Relaxed structures from a DFT study of Hf on Mo's site at the 1/2⟨111⟩ screw dislocation in Mo (Im-3m)

They can include metastable forms and reference structures, such as a clean host or a free molecule. Learned potentials proposed many of the starting structures, and made any amorphous part.

The defect in the dipole's cell (HfMo692), relaxed in PBEsol with the first 510 atoms held:
693
Lattice="26.8772 -24.396 1.3538 26.8772 24.396 -1.3538 0 0 8.1315" pbc="T T T"
Mo 27.551 21.079 -1.038
Mo 37.763 12.198 -0.619
Mo 14.741 12.197 -0.55
Mo 18.612 9.994 -0.378
Mo 18.611 14.401 -0.379
Mo 33.944 14.419 -0.445
Mo 18.619 5.584 -0.28
Mo 22.465 7.778 -0.258
Mo 30.125 7.75 -0.296
Mo 26.304 9.98 -0.275
Mo 22.466 12.197 -0.3
Mo 30.128 12.197 -0.337
Mo 26.304 14.414 -0.275
Mo 22.464 16.616 -0.258
Mo 30.125 16.645 -0.294
Mo 26.291 5.543 -0.197
Mo 26.291 18.851 -0.195
Mo 30.104 21.093 -0.162
Mo 18.591 1.157 -0.052
Mo 9.552 3.385 -0.087
Mo 22.445 3.35 -0.132
Mo 26.25 1.105 -0.048
Mo 26.25 23.29 -0.046
Mo 9.573 7.785 0.066
Mo 18.54 -3.298 0.217
Mo 14.756 -1.093 0.219
Mo 13.46 5.582 0.335
Mo 13.452 9.99 0.295
Mo 36.489 14.414 0.348
Mo 4.481 -1.073 0.375
Mo 50.574 -1.123 0.409
Mo 14.707 -5.544 0.492
Mo 8.275 1.167 0.533
Mo 17.328 7.789 0.514
Mo 17.321 12.197 0.467
Mo 32.672 12.197 0.495
Mo 32.671 16.646 0.538
Mo 37.745 -9.991 0.606
Mo 4.43 3.369 0.609
Mo 21.183 9.991 0.593
Mo 28.854 9.975 0.601
Mo 25.027 12.197 0.622
Mo 21.183 14.403 0.593
Mo 28.854 14.42 0.602
Mo 10.887 -7.77 0.749
Mo 13.476 1.164 0.683
Mo 17.332 3.379 0.684
Mo 28.844 5.531 0.683
Mo 21.181 5.573 0.682
Mo 25.023 7.767 0.661
Mo 25.022 16.627 0.661
Mo 21.18 18.821 0.681
Mo 28.843 18.864 0.685
Mo 10.882 -3.336 0.824
Mo 24.998 3.333 0.777
Mo 8.274 5.585 0.841
Mo 24.997 21.062 0.779
Mo 24.946 -1.106 0.948
Mo 21.143 1.14 0.86
Mo 7.066 -5.528 0.996
Mo 28.752 -3.35 1.032
Mo 17.288 -1.068 1.019
Mo 24.905 -18.852 1.096
Mo 24.905 -5.544 1.097
Mo 21.092 -3.304 1.065
Mo 12.16 3.405 1.129
Mo 12.16 7.783 1.13
Mo 32.578 -18.811 1.182
Mo 21.071 -16.646 1.194
Mo 28.732 -16.617 1.158
Mo 24.893 -14.415 1.175
Mo 21.069 -12.198 1.237
Mo 28.731 -12.198 1.2
Mo 24.893 -9.98 1.175
Mo 21.071 -7.75 1.196
Mo 28.732 -7.779 1.159
Mo 49.321 -3.351 1.222
Mo 7.031 -1.067 1.238
Mo 32.585 -14.402 1.279
Mo 17.252 -9.977 1.346
Mo 32.585 -9.994 1.279
Mo 17.254 -5.528 1.26
Mo 16.033 9.992 1.327
Mo 35.216 12.198 1.302
Mo 16.033 14.403 1.326
Mo 35.217 16.638 1.335
Mo 36.455 -12.198 1.45
Mo 13.438 -3.337 1.432
Mo 3.176 1.141 1.397
Mo 16.046 5.584 1.418
Mo 31.4 9.973 1.448
Mo 31.4 14.422 1.449
Mo 13.434 -12.198 1.52
Mo 13.433 -7.771 1.506
Mo 19.9 7.787 1.502
Mo 23.747 9.985 1.53
Mo 19.897 12.197 1.456
Mo 27.58 12.197 1.513
Mo 23.747 14.409 1.53
Mo 19.899 16.607 1.502
Mo 31.394 18.871 1.538
Mo 40.328 -9.991 1.648
Mo 10.846 1.166 1.581
Mo 6.988 3.379 1.576
Mo 19.891 3.368 1.649
Mo 23.737 5.558 1.61
Mo 27.576 7.757 1.552
Mo 27.576 16.637 1.553
Mo 23.736 18.836 1.611
Mo 16.045 1.166 1.726
Mo 27.551 3.316 1.671
Mo 27.551 21.079 1.672
Mo 27.5 -23.273 1.845
Mo 9.613 -5.544 1.763
Mo 27.5 -1.123 1.845
Mo 23.697 1.122 1.766
Mo 23.645 -21.079 1.938
Mo 23.645 -3.317 1.94
Mo 19.838 -1.074 1.882
Mo 10.861 5.582 1.923
Mo 27.46 -18.837 2
Mo 27.46 -5.559 2.001
Mo 5.78 -3.297 2.04
Mo 9.564 -1.092 2.039
Mo 23.621 -16.638 2.058
Mo 31.297 -16.608 2.109
Mo 27.449 -14.409 2.081
Mo 23.616 -12.198 2.098
Mo 27.449 -9.986 2.081
Mo 23.62 -7.758 2.059
Mo 31.297 -7.788 2.109
Mo 19.802 -5.525 2.075
Mo 15.989 -3.308 2.129
Mo 37.763 12.198 2.091
Mo 19.796 -14.423 2.162
Mo 31.3 -12.198 2.155
Mo 19.796 -9.974 2.163
Mo 1.927 -1.089 2.201
Mo 14.747 7.785 2.193
Mo 14.741 12.197 2.161
Mo 35.164 -14.403 2.285
Mo 15.981 -12.198 2.309
Mo 35.163 -9.993 2.284
Mo 15.98 -7.759 2.277
Mo 51.823 1.105 2.303
Mo 5.729 1.157 2.31
Mo 14.768 3.384 2.347
Mo 18.612 9.994 2.332
Mo 18.611 14.401 2.332
Mo 33.944 14.419 2.266
Mo 18.619 5.584 2.431
Mo 30.125 7.75 2.415
Mo 26.304 9.98 2.436
Mo 22.466 12.197 2.411
Mo 30.128 12.197 2.373
Mo 26.304 14.414 2.436
Mo 30.125 16.645 2.417
Mo 39.037 -12.198 2.483
Mo 12.16 -9.986 2.483
Mo 12.16 -5.555 2.483
Mo 12.159 -1.109 2.486
Mo 26.291 5.543 2.514
Mo 22.465 7.778 2.452
Mo 22.464 16.616 2.452
Mo 26.291 18.851 2.515
Mo 30.104 21.093 2.549
Mo 9.552 3.385 2.624
Mo 22.445 3.35 2.579
Mo 26.25 1.105 2.663
Mo 18.591 1.157 2.659
Mo 26.25 23.29 2.665
Mo 26.199 -21.062 2.832
Mo 8.331 -3.307 2.838
Mo 26.198 -3.333 2.834
Mo 22.392 -1.089 2.766
Mo 9.573 7.785 2.777
Mo 22.353 -18.865 2.926
Mo 30.016 -18.822 2.929
Mo 26.174 -16.628 2.949
Mo 26.174 -7.768 2.95
Mo 30.016 -5.574 2.929
Mo 22.352 -5.531 2.928
Mo 18.54 -3.298 2.928
Mo 14.756 -1.093 2.93
Mo 22.342 -14.42 3.009
Mo 30.013 -14.404 3.018
Mo 26.17 -12.198 2.989
Mo 22.342 -9.975 3.01
Mo 30.013 -9.992 3.018
Mo 13.46 5.582 3.046
Mo 13.452 9.99 3.005
Mo 33.869 -16.606 3.099
Mo 18.525 -12.198 3.116
Mo 33.875 -12.198 3.144
Mo 18.525 -7.75 3.074
Mo 4.481 -1.073 3.086
Mo 50.574 -1.123 3.12
Mo 36.489 14.414 3.059
Mo 14.707 -5.544 3.203
Mo 8.275 1.167 3.243
Mo 17.328 7.789 3.224
Mo 17.321 12.197 3.178
Mo 32.672 12.197 3.205
Mo 32.671 16.646 3.249
Mo 37.745 -14.406 3.317
Mo 14.708 -9.982 3.263
Mo 37.745 -9.991 3.316
Mo 4.43 3.369 3.32
Mo 21.183 9.991 3.303
Mo 28.854 9.975 3.312
Mo 25.027 12.197 3.332
Mo 21.183 14.403 3.303
Mo 28.854 14.42 3.313
Mo 13.476 1.164 3.394
Mo 17.332 3.379 3.394
Mo 28.844 5.531 3.393
Mo 21.181 5.573 3.393
Mo 25.023 7.767 3.371
Mo 25.022 16.627 3.372
Mo 21.18 18.821 3.392
Mo 28.844 18.864 3.396
Mo 10.887 -7.77 3.459
Mo 10.882 -3.336 3.535
Mo 24.998 3.333 3.488
Mo 24.997 21.062 3.489
Mo 21.143 1.14 3.571
Mo 8.274 5.585 3.552
Mo 28.753 -21.045 3.743
Mo 7.066 -5.528 3.707
Mo 28.752 -3.35 3.743
Mo 17.288 -1.068 3.73
Mo 24.946 -1.106 3.658
Mo 24.905 -18.852 3.806
Mo 24.905 -5.544 3.808
Mo 21.092 -3.304 3.775
Mo 12.16 3.405 3.839
Mo 12.16 7.783 3.84
Mo 32.578 -18.811 3.893
Mo 21.071 -16.646 3.905
Mo 28.732 -16.617 3.869
Mo 24.893 -14.415 3.885
Mo 21.069 -12.198 3.948
Mo 28.731 -12.198 3.911
Mo 24.893 -9.98 3.886
Mo 21.071 -7.75 3.906
Mo 28.732 -7.779 3.869
Mo 49.321 -3.351 3.932
Mo 7.031 -1.067 3.949
Mo 32.585 -14.402 3.989
Mo 32.585 -9.994 3.989
Mo 17.254 -5.528 3.97
Mo 16.033 9.992 4.037
Mo 35.216 12.198 4.013
Mo 16.033 14.403 4.036
Mo 35.217 16.638 4.045
Mo 17.253 -9.977 4.056
Mo 13.438 -3.337 4.143
Mo 3.176 1.141 4.108
Mo 16.046 5.584 4.129
Mo 13.434 -12.198 4.23
Mo 36.455 -12.198 4.161
Mo 13.433 -7.771 4.217
Mo 19.9 7.787 4.213
Mo 23.747 9.985 4.24
Mo 31.4 9.973 4.158
Mo 19.897 12.197 4.166
Mo 27.58 12.197 4.223
Mo 23.747 14.409 4.24
Mo 31.4 14.422 4.159
Mo 19.899 16.607 4.212
Mo 31.394 18.871 4.248
Mo 10.846 1.166 4.292
Mo 6.988 3.379 4.286
Mo 23.737 5.558 4.321
Mo 27.576 7.757 4.262
Mo 27.576 16.637 4.264
Mo 23.736 18.836 4.321
Mo 40.328 -9.991 4.359
Mo 16.045 1.166 4.437
Mo 27.551 3.316 4.381
Mo 19.891 3.368 4.359
Mo 27.551 21.079 4.383
Mo 9.613 -5.544 4.473
Mo 23.697 1.122 4.476
Mo 27.5 -23.273 4.556
Mo 23.645 -21.079 4.649
Mo 19.838 -1.074 4.593
Mo 27.5 -1.123 4.556
Mo 10.861 5.582 4.634
Mo 27.46 -18.837 4.71
Mo 27.46 -5.559 4.711
Mo 23.645 -3.317 4.651
Mo 9.564 -1.092 4.749
Mo 23.621 -16.638 4.768
Mo 31.297 -16.608 4.82
Mo 27.449 -14.409 4.792
Mo 23.616 -12.198 4.809
Mo 27.449 -9.986 4.792
Mo 23.62 -7.758 4.77
Mo 31.297 -7.788 4.819
Mo 19.802 -5.525 4.785
Mo 5.78 -3.298 4.751
Mo 15.989 -3.308 4.839
Mo 37.763 12.198 4.802
Mo 19.796 -14.423 4.873
Mo 31.3 -12.198 4.865
Mo 19.796 -9.974 4.874
Mo 1.927 -1.089 4.911
Mo 14.747 7.785 4.903
Mo 14.741 12.197 4.871
Mo 35.164 -14.403 4.996
Mo 15.981 -12.198 5.019
Mo 35.163 -9.993 4.995
Mo 15.98 -7.759 4.987
Mo 51.823 1.105 5.013
Mo 5.729 1.157 5.021
Mo 18.612 9.994 5.043
Mo 18.611 14.401 5.042
Mo 33.944 14.419 4.976
Mo 14.768 3.384 5.058
Mo 18.619 5.584 5.141
Mo 30.125 7.75 5.125
Mo 26.304 9.98 5.146
Mo 22.466 12.197 5.121
Mo 30.128 12.197 5.084
Mo 26.304 14.414 5.146
Mo 30.125 16.645 5.127
Mo 39.037 -12.198 5.193
Mo 12.16 -9.986 5.193
Mo 12.16 -5.555 5.193
Mo 12.159 -1.109 5.196
Mo 26.291 5.543 5.224
Mo 22.465 7.778 5.163
Mo 22.464 16.616 5.163
Mo 26.291 18.851 5.226
Mo 9.552 3.385 5.334
Mo 22.445 3.35 5.289
Mo 30.104 21.093 5.259
Mo 26.25 1.105 5.373
Mo 18.591 1.157 5.369
Mo 26.25 23.29 5.375
Mo 26.199 -21.062 5.543
Mo 8.331 -3.307 5.549
Mo 26.198 -3.333 5.544
Mo 22.392 -1.089 5.476
Mo 9.573 7.785 5.487
Mo 22.353 -18.865 5.636
Mo 30.016 -18.822 5.64
Mo 30.016 -5.574 5.639
Mo 22.352 -5.531 5.639
Mo 18.54 -3.298 5.638
Mo 14.756 -1.093 5.64
Mo 26.174 -16.628 5.66
Mo 22.342 -14.42 5.719
Mo 30.013 -14.404 5.729
Mo 26.17 -12.198 5.7
Mo 22.342 -9.975 5.72
Mo 30.013 -9.992 5.729
Mo 26.174 -7.768 5.661
Mo 13.452 9.99 5.716
Mo 33.869 -16.606 5.809
Mo 18.525 -12.198 5.827
Mo 18.525 -7.75 5.785
Mo 4.481 -1.073 5.796
Mo 50.574 -1.123 5.83
Mo 13.46 5.582 5.756
Mo 36.489 14.414 5.769
Mo 33.875 -12.198 5.854
Mo 14.707 -5.544 5.913
Mo 17.328 7.789 5.935
Mo 17.321 12.197 5.888
Mo 32.672 12.197 5.916
Mo 37.745 -14.406 6.027
Mo 14.708 -9.982 5.973
Mo 37.745 -9.991 6.027
Mo 8.275 1.167 5.954
Mo 4.43 3.369 6.03
Mo 21.183 9.991 6.014
Mo 28.854 9.975 6.022
Mo 25.027 12.197 6.043
Mo 21.183 14.403 6.014
Mo 28.854 14.42 6.024
Mo 32.671 16.646 5.96
Mo 13.476 1.164 6.105
Mo 17.332 3.379 6.105
Mo 28.844 5.531 6.104
Mo 21.181 5.573 6.103
Mo 25.023 7.767 6.082
Mo 25.022 16.627 6.083
Mo 21.18 18.821 6.103
Mo 28.844 18.864 6.107
Mo 10.887 -7.77 6.17
Mo 10.882 -3.336 6.245
Mo 24.998 3.333 6.198
Mo 24.997 21.062 6.2
Mo 21.143 1.14 6.281
Mo 8.274 5.585 6.262
Mo 7.066 -5.528 6.417
Mo 17.288 -1.068 6.44
Mo 24.946 -1.106 6.369
Mo 28.753 -21.045 6.454
Mo 24.905 -18.852 6.517
Mo 24.905 -5.544 6.518
Mo 28.752 -3.35 6.453
Mo 21.092 -3.304 6.486
Mo 32.578 -18.811 6.603
Mo 21.071 -16.646 6.615
Mo 28.732 -16.617 6.579
Mo 24.893 -14.415 6.596
Mo 28.731 -12.198 6.621
Mo 24.893 -9.98 6.596
Mo 21.071 -7.75 6.617
Mo 28.732 -7.779 6.58
Mo 49.321 -3.351 6.643
Mo 12.16 3.405 6.55
Mo 12.16 7.783 6.551
Mo 32.585 -14.402 6.7
Mo 21.069 -12.198 6.658
Mo 32.585 -9.994 6.7
Mo 17.254 -5.528 6.681
Mo 7.031 -1.067 6.659
Mo 16.033 9.992 6.748
Mo 35.216 12.198 6.724
Mo 16.033 14.403 6.747
Mo 17.253 -9.977 6.767
Mo 3.176 1.141 6.819
Mo 16.046 5.584 6.839
Mo 35.217 16.638 6.756
Mo 13.434 -12.198 6.941
Mo 36.455 -12.198 6.871
Mo 13.433 -7.771 6.927
Mo 13.438 -3.337 6.854
Mo 19.9 7.787 6.924
Mo 31.4 9.973 6.869
Mo 19.897 12.197 6.877
Mo 27.58 12.197 6.934
Mo 31.4 14.422 6.87
Mo 19.899 16.607 6.923
Mo 10.846 1.166 7.003
Mo 6.988 3.379 6.997
Mo 23.737 5.558 7.032
Mo 27.576 7.757 6.973
Mo 23.747 9.985 6.951
Mo 23.747 14.409 6.951
Mo 27.576 16.637 6.974
Mo 23.736 18.836 7.032
Mo 31.394 18.871 6.959
Mo 40.328 -9.991 7.069
Mo 16.045 1.166 7.148
Mo 27.551 3.316 7.092
Mo 19.891 3.368 7.07
Mo 9.613 -5.544 7.184
Mo 23.697 1.122 7.187
Mo 27.5 -23.273 7.266
Mo 19.838 -1.074 7.304
Mo 27.5 -1.123 7.266
Mo 10.861 5.582 7.345
Mo 23.645 -21.079 7.359
Mo 27.46 -18.837 7.421
Mo 27.46 -5.559 7.421
Mo 23.645 -3.317 7.361
Mo 23.621 -16.638 7.479
Mo 31.297 -16.608 7.53
Mo 27.449 -14.409 7.502
Mo 23.616 -12.198 7.519
Mo 27.449 -9.986 7.502
Mo 23.62 -7.758 7.48
Mo 31.297 -7.788 7.529
Mo 19.802 -5.525 7.496
Mo 5.78 -3.297 7.462
Mo 15.989 -3.308 7.55
Mo 9.564 -1.092 7.46
Mo 19.796 -14.423 7.583
Mo 31.3 -12.198 7.575
Mo 19.796 -9.974 7.584
Mo 1.927 -1.089 7.622
Mo 14.747 7.785 7.614
Mo 35.164 -14.403 7.705
Mo 15.981 -12.198 7.729
Mo 35.163 -9.993 7.705
Mo 15.98 -7.759 7.698
Mo 51.823 1.105 7.724
Mo 5.729 1.157 7.732
Mo 14.768 3.384 7.769
Mo 39.037 -12.198 7.903
Mo 12.16 -9.986 7.904
Mo 12.16 -5.555 7.904
Mo 12.159 -1.109 7.907
Mo 22.392 -1.089 8.187
Mo 26.199 -21.062 8.253
Mo 22.353 -18.865 8.346
Mo 30.016 -5.574 8.349
Mo 22.352 -5.531 8.349
Mo 8.33 -3.307 8.26
Mo 26.198 -3.333 8.254
Mo 30.016 -18.822 8.35
Mo 26.174 -16.628 8.37
Mo 22.342 -14.42 8.429
Mo 30.013 -14.404 8.439
Mo 26.17 -12.198 8.41
Mo 22.342 -9.975 8.43
Mo 30.013 -9.992 8.439
Mo 26.174 -7.768 8.371
Mo 33.869 -16.606 8.519
Mo 18.525 -12.198 8.537
Mo 18.525 -7.75 8.495
Mo 33.875 -12.198 8.564
Mo 37.745 -14.406 8.737
Mo 14.708 -9.982 8.684
Mo 28.753 -21.045 9.164
Mo 33.944 9.977 -0.445
Mo 30.101 3.305 -0.164
Mo 44.133 5.531 -0.096
Mo 40.34 3.361 0.061
Mo 33.858 -3.384 0.215
Mo 37.692 -1.2 0.195
Mo 40.311 7.773 0.153
Mo 46.77 -3.371 0.29
Mo 36.489 9.983 0.348
Mo 42.933 -1.177 0.358
Mo 36.486 5.554 0.402
Mo 46.719 1.073 0.524
Mo 32.671 7.752 0.536
Mo 37.736 -5.588 0.563
Mo 36.373 1.097 0.669
Mo 32.651 3.299 0.684
Mo 46.682 5.525 0.719
Mo 41.625 -7.788 0.834
Mo 28.801 1.088 0.846
Mo 42.88 3.315 0.771
Mo 42.857 7.758 0.922
Mo 41.654 -3.395 0.991
Mo 32.599 -1.159 0.953
Mo 45.497 -5.587 1.072
Hf 39.036 1.09 1.126
Mo 39.036 5.566 1.128
Mo 39.037 9.989 1.128
Mo 32.576 -5.586 1.179
Mo 17.254 -14.417 1.345
Mo 36.42 -3.393 1.259
Mo 45.475 -1.16 1.299
Mo 35.217 7.759 1.335
Mo 36.449 -7.787 1.418
Mo 49.273 1.089 1.409
Mo 35.194 3.316 1.483
Mo 31.392 5.526 1.536
Mo 41.702 1.096 1.582
Mo 45.423 3.298 1.57
Mo 40.338 -5.589 1.689
Mo 31.355 1.073 1.729
Mo 44.205 -7.792 1.866
Mo 35.14 -1.175 1.892
Mo 41.588 5.554 1.855
Mo 41.586 9.983 1.909
Mo 31.303 -3.37 1.963
Mo 44.215 -3.384 2.036
Mo 40.379 -1.203 2.049
Mo 37.763 7.774 2.104
Mo 35.149 -5.587 2.191
Mo 48.023 -1.143 2.212
Mo 37.734 3.362 2.194
Mo 33.943 9.979 2.265
Mo 44.171 1.065 2.366
Mo 47.972 3.304 2.418
Mo 33.94 5.531 2.351
Mo 39.037 -7.786 2.482
Mo 39.034 -3.418 2.483
Mo 30.102 3.304 2.547
Mo 33.895 1.064 2.598
Mo 44.134 5.53 2.615
Mo 42.926 -5.59 2.771
Mo 30.051 -1.141 2.751
Mo 40.314 3.346 2.79
Mo 33.86 -3.382 2.926
Mo 37.714 -1.168 2.912
Mo 40.311 7.775 2.863
Mo 46.77 -3.37 3.002
Mo 18.526 -16.645 3.073
Mo 33.869 -7.791 3.097
Mo 42.937 -1.179 3.084
Mo 36.492 5.544 3.113
Mo 36.489 9.984 3.058
Mo 46.724 1.073 3.237
Mo 32.671 7.751 3.247
Mo 37.736 -5.585 3.274
Mo 36.439 1.094 3.388
Mo 32.653 3.299 3.394
Mo 46.681 5.525 3.43
Mo 41.625 -7.788 3.546
Mo 42.871 3.314 3.487
Mo 28.803 1.088 3.556
Mo 42.859 7.761 3.634
Mo 41.652 -3.393 3.702
Mo 32.6 -1.158 3.665
Mo 45.497 -5.588 3.784
Mo 39.04 5.57 3.843
Mo 39.037 9.987 3.84
Mo 32.576 -5.586 3.889
Mo 39.012 1.114 3.918
Mo 36.428 -3.385 3.968
Mo 45.471 -1.157 4.007
Mo 35.214 7.764 4.045
Mo 17.254 -14.419 4.055
Mo 36.449 -7.787 4.129
Mo 49.271 1.088 4.119
Mo 35.2 3.308 4.195
Mo 31.393 5.526 4.247
Mo 41.633 1.09 4.282
Mo 45.42 3.296 4.279
Mo 40.337 -5.585 4.398
Mo 31.353 1.073 4.441
Mo 44.205 -7.793 4.577
Mo 35.145 -1.169 4.598
Mo 41.587 5.551 4.561
Mo 41.586 9.985 4.619
Mo 31.305 -3.369 4.673
Mo 44.214 -3.384 4.749
Mo 40.36 -1.179 4.741
Mo 37.762 7.775 4.811
Mo 35.149 -5.587 4.9
Mo 48.025 -1.143 4.924
Mo 37.752 3.353 4.891
Mo 33.943 9.978 4.976
Mo 44.168 1.067 5.08
Mo 47.972 3.304 5.13
Mo 33.942 5.53 5.06
Mo 39.037 -7.786 5.192
Mo 39.037 -3.409 5.193
Mo 33.906 1.068 5.304
Mo 30.102 3.305 5.256
Mo 44.132 5.53 5.327
Mo 42.924 -5.588 5.482
Mo 30.05 -1.142 5.46
Mo 40.322 3.353 5.496
Mo 33.859 -3.384 5.634
Mo 37.712 -1.175 5.634
Mo 40.312 7.774 5.577
Mo 46.769 -3.369 5.711
Mo 18.527 -16.645 5.782
Mo 33.868 -7.792 5.807
Mo 42.929 -1.17 5.784
Mo 36.486 5.552 5.827
Mo 36.488 9.985 5.77
Mo 46.721 1.073 5.944
Mo 37.737 -5.585 5.986
Mo 32.669 7.752 5.958
Mo 36.441 1.093 6.102
Mo 32.653 3.296 6.106
Mo 46.682 5.525 6.139
Mo 42.873 3.307 6.19
Mo 41.624 -7.787 6.255
Mo 28.803 1.088 6.267
Mo 42.859 7.764 6.343
Mo 41.646 -3.386 6.413
Mo 32.603 -1.156 6.376
Mo 45.497 -5.587 6.494
Mo 39.061 1.113 6.468
Mo 39.032 5.57 6.545
Mo 39.038 9.987 6.549
Mo 32.576 -5.587 6.6
Mo 36.422 -3.392 6.678
Mo 45.474 -1.159 6.718
Mo 17.254 -14.419 6.766
Mo 36.449 -7.787 6.838
Mo 49.271 1.088 6.83
Mo 35.215 7.762 6.754
Mo 35.202 3.316 6.899
Mo 41.635 1.093 6.995
Mo 45.421 3.298 6.99
Mo 31.393 5.525 6.956
Mo 40.338 -5.586 7.11
Mo 31.35 1.074 7.148
Mo 44.205 -7.791 7.287
Mo 35.136 -1.178 7.298
Mo 41.581 5.544 7.274
Mo 41.586 9.984 7.331
Mo 31.304 -3.369 7.382
Mo 44.213 -3.382 7.456
Mo 40.357 -1.171 7.463
Mo 37.762 7.775 7.525
Mo 35.147 -5.589 7.611
Mo 48.023 -1.142 7.634
Mo 37.76 3.348 7.597
Mo 44.179 1.064 7.786
Mo 47.972 3.303 7.839
Mo 33.94 5.53 7.772
Mo 39.037 -7.786 7.902
Mo 39.041 -3.418 7.903
Mo 33.903 1.065 8.018
Mo 42.925 -5.588 8.192
Mo 30.051 -1.141 8.172
Mo 18.526 -16.646 8.494
Mo 33.868 -7.791 8.518
